Crystal record: Mg2CdZn2Se5 (I-4m2)

This crystal was derived from Mg2CdZn2Te5 (I-4m2; itself a constructed crystal) by replacing Te by Se.

How was it computed?
r2SCAN: meta-GGA DFT (our DFT code), gave the structure
HSE06: hybrid DFT (VASP), at the r2SCAN geometry

Computing times, on virtual CPUs of a shared AMD EPYC server
Method | k-points | One run
r2SCAN (our DFT code) | 6×6×6 | 1.8 min on 1 CPU
r2SCAN+rVV10 (VASP) | 6×6×6 | not given
OFR2 (VASP) | 6×6×6 | not given
HSE06 (VASP) | 4×4×4 | not given
PBE0-1/3+SOC (our DFT code) | 4×4×4 | 4.5 min on 12 CPUs
One run is the wall time to compute the 10-atom cell from scratch, at fixed geometry with those k-points, plus any analysis of its bands, orbitals and charges, which differs between methods.

For the thermal conductivity, force constants were fitted to randomly displaced supercells, with k-meshes of their own, for the phonons' Boltzmann equation with three-phonon, four-phonon and isotope scattering. The crystal is perfect, ordered and at its 0 K volume, and conduction and scattering by electrons are left out. With r2SCAN or PBEsol, half of about 90 measured crystals came within a fifth and nine in ten within a factor of 2, not counting the softest and most anharmonic, for which no value is given. A random alloy can conduct several times less than an ordered one, and tens of times less if its masses differ widely. A learned potential lacks long-range dipole forces, and is typically 10 to 25% from DFT.

Where are the atoms?
The crystal is tetragonal (I-4m2). Its primitive cell in extended XYZ format, in Å:
10
Lattice="0 -4.1384 0 -4.1384 0 0 2.0692 -2.0692 -14.7747" pbc="T T T"
Mg -2.069 -2.069 -8.904
Mg 0 -4.138 -5.871
Zn -2.069 -2.069 -2.989
Zn 0 -4.138 -11.785
Cd 0 0 0
Se 0 -2.069 -7.387
Se 0 -2.069 -13.139
Se 0 -2.069 -1.636
Se -2.069 -4.138 -10.419
Se -2.069 -4.138 -4.356

What does the calculation predict?
Property | Method and value
Band gap (eV) | r2SCAN gives 1.99, HSE06 gives 2.46
Formation energy (eV/atom) | r2SCAN gives −1.064
Volume per atom (Å³) | r2SCAN gives 25.30
Mean lattice thermal conductivity at 300 K (W/(m K)) | r2SCAN gives 7.57

In r2SCAN the gap is direct; the valence edge is mainly Se p; the conduction edge is mainly Zn s and Se s. PBE0-1/3 typically makes a semiconductor's gap 1.1 eV too wide. The hybrid PBE0-1/3+SOC in our DFT code disagrees on the band gap, giving 3.54 eV. Local-orbital LDA in the program CP2K disagrees on the band gap, giving 1.27 eV.

What is known of its stability?
At 0 K, r2SCAN finds no imaginary vibration at the zone centre.